Relaxed structures: Im-3m Li(110) on Fm-3m Fe3Al(100)

6 cells of Li(110) on 3 of Fe3Al(100), with [1-1-1] along [001]; the film is strained by +1.4% and −4.4% in the plane and +0.4% along its normal. The learned potential PET-MAD placed the film on the substrate, for up to three pairs of terminations. DFT then relaxed up to 6 Å on each side of the interface, with the rest of the substrate held and the rest of the film rigid, and the same atoms of each slab alone.

The interface (Al12Fe36Li30), relaxed in r2SCAN+rVV10:
78
Lattice="4.0691 4.0691 0 -8.1382 4.0691 0 0 0 34.56" pbc="T T F"
Fe 0 0 6.631
Al -2.035 2.035 6.631
Al 2.035 2.035 6.631
Fe -4.069 4.069 6.631
Fe 0 4.069 6.631
Al -2.035 6.104 6.631
Fe -4.069 2.035 8.07
Fe 0 2.035 8.07
Fe -6.104 4.069 8.07
Fe -2.035 4.069 8.07
Fe 2.035 4.069 8.07
Fe -4.069 6.104 8.07
Al 0 0 9.508
Fe -2.035 2.035 9.508
Fe 2.035 2.035 9.508
Al -4.069 4.069 9.508
Al 0 4.069 9.508
Fe -2.035 6.104 9.508
Fe -4.069 2.035 10.947
Fe 0 2.035 10.947
Fe -6.104 4.069 10.947
Fe -2.035 4.069 10.947
Fe 2.035 4.069 10.947
Fe -4.069 6.104 10.947
Fe -0.031 0.035 12.411
Al -2.037 2.04 12.389
Al 1.984 2.081 12.418
Fe -4.025 4.025 12.414
Fe -0.001 4.072 12.357
Al -1.997 6.059 12.427
Fe -6.059 4.087 13.782
Fe -4.095 6.064 13.782
Fe -0.06 2.145 13.922
Fe -1.941 4.006 13.95
Fe 1.934 4.129 13.916
Fe 0.058 6.016 13.94
Al -4.03 8.111 15.118
Fe -2.075 6.132 15.184
Al -4.096 4.091 15.304
Fe -6.09 6.092 15.268
Fe -2.052 2.051 15.511
Al 0.072 4.029 15.606
Fe -6.204 4.003 16.823
Fe -2.128 4.337 16.844
Fe -3.986 6.188 16.816
Fe -0.324 6.2 16.848
Fe 0.094 1.754 16.862
Fe 2.358 3.966 16.857
Li -2.083 2.057 18.465
Li 0.019 4.057 18.52
Li -4.15 4.051 18.712
Li -6.009 6.1 18.679
Li -2.133 6.1 18.827
Li -8.056 4.08 18.874
Li 0.378 2.425 20.998
Li -2.384 3.673 20.994
Li 2.373 4.487 21.013
Li -0.357 5.71 21.012
Li -6.085 4.07 21.125
Li -4.09 6.105 21.123
Li 0.334 0.335 23.49
Li 2.369 2.369 23.49
Li -1.022 3.047 23.49
Li -4.413 3.725 23.49
Li 1.012 5.082 23.49
Li -2.378 5.76 23.49
Li 0.671 2.699 25.911
Li -2.72 3.377 25.911
Li -6.111 4.056 25.911
Li 2.705 4.734 25.911
Li -0.685 5.412 25.911
Li -4.076 6.09 25.911
Li 0.33 0.338 28.277
Li 2.365 2.373 28.277
Li -1.026 3.051 28.277
Li -4.417 3.729 28.277
Li 1.008 5.085 28.277
Li -2.382 5.763 28.277

The strained slab of Im-3m Li(110) alone (Li30), relaxed in r2SCAN+rVV10:
30
Lattice="4.0691 4.0691 0 -8.1382 4.0691 0 0 0 23.04" pbc="T T F"
Li 0.332 0.333 6.736
Li 2.367 2.368 6.736
Li -1.024 3.046 6.736
Li -4.415 3.724 6.736
Li 1.01 5.081 6.736
Li -2.381 5.759 6.736
Li 0.674 2.697 9.1
Li -2.717 3.375 9.1
Li -6.108 4.053 9.1
Li 2.708 4.732 9.1
Li -0.683 5.41 9.1
Li -4.074 6.088 9.1
Li -1.02 3.042 11.517
Li -4.411 3.72 11.517
Li -7.802 4.398 11.517
Li 1.014 5.077 11.517
Li -2.377 5.755 11.517
Li -5.768 6.433 11.517
Li 0.673 2.694 13.938
Li -2.718 3.372 13.938
Li -6.109 4.05 13.938
Li 2.707 4.728 13.938
Li -0.684 5.406 13.938
Li -4.074 6.085 13.938
Li 0.332 0.333 16.304
Li 2.367 2.367 16.304
Li -1.024 3.045 16.304
Li -4.415 3.724 16.304
Li 1.01 5.08 16.304
Li -2.381 5.758 16.304

The interface (Al12Fe36Li30), relaxed in r2SCAN+rVV10:
78
Lattice="4.0691 4.0691 0 -8.1382 4.0691 0 0 0 34.56" pbc="T T F"
Fe -4.069 2.035 6.628
Fe 0 2.035 6.628
Fe -6.104 4.069 6.628
Fe -2.035 4.069 6.628
Fe 2.035 4.069 6.628
Fe -4.069 6.104 6.628
Al 0 0 8.067
Fe -2.035 2.035 8.067
Fe 2.035 2.035 8.067
Al -4.069 4.069 8.067
Al 0 4.069 8.067
Fe -2.035 6.104 8.067
Fe -4.069 2.035 9.505
Fe 0 2.035 9.505
Fe -6.104 4.069 9.505
Fe -2.035 4.069 9.505
Fe 2.035 4.069 9.505
Fe -4.069 6.104 9.505
Fe 0 0 10.944
Al -2.035 2.035 10.944
Al 2.035 2.035 10.944
Fe -4.069 4.069 10.944
Fe 0 4.069 10.944
Al -2.035 6.104 10.944
Fe -4.069 2.035 12.394
Fe 0 2.036 12.394
Fe -6.104 4.071 12.392
Fe -2.034 4.07 12.392
Fe 2.035 4.07 12.392
Fe -4.069 6.105 12.394
Al 0 0.003 13.845
Fe -2.034 2.037 13.844
Fe 2.035 2.037 13.844
Al -4.069 4.071 13.843
Al 0.001 4.071 13.845
Fe -2.034 6.106 13.843
Fe -4.069 2.038 15.289
Fe 0.001 2.038 15.291
Fe -6.103 4.073 15.294
Fe -2.034 4.072 15.294
Fe 2.035 4.072 15.296
Fe -4.069 6.107 15.289
Fe 0.002 0.005 16.605
Fe -4.068 4.074 16.603
Fe -0.001 4.073 16.605
Al -2.037 2.038 16.733
Al 2.038 2.039 16.733
Al -2.034 6.108 16.728
Li 0.001 2.04 18.519
Li -6.083 4.083 18.519
Li -2.052 4.069 18.518
Li 2.035 4.076 18.513
Li -4.053 6.123 18.523
Li -0.014 6.101 18.523
Li -2.163 1.935 20.733
Li -0.125 3.97 20.742
Li -8.01 4.194 20.743
Li -5.972 6.229 20.729
Li -4.065 4.085 20.773
Li -2.031 6.118 20.762
Li -0.996 1.057 23.212
Li 1.039 3.091 23.212
Li -2.352 3.77 23.212
Li -5.743 4.448 23.212
Li -0.318 5.804 23.212
Li -3.709 6.482 23.212
Li 0.697 0.709 25.634
Li -2.694 1.387 25.634
Li 2.732 2.743 25.634
Li -0.659 3.421 25.634
Li -4.05 4.1 25.634
Li -2.015 6.134 25.634
Li -1 1.06 27.999
Li 1.035 3.095 27.999
Li -2.356 3.773 27.999
Li -5.747 4.451 27.999
Li -0.322 5.808 27.999
Li -3.713 6.486 27.999
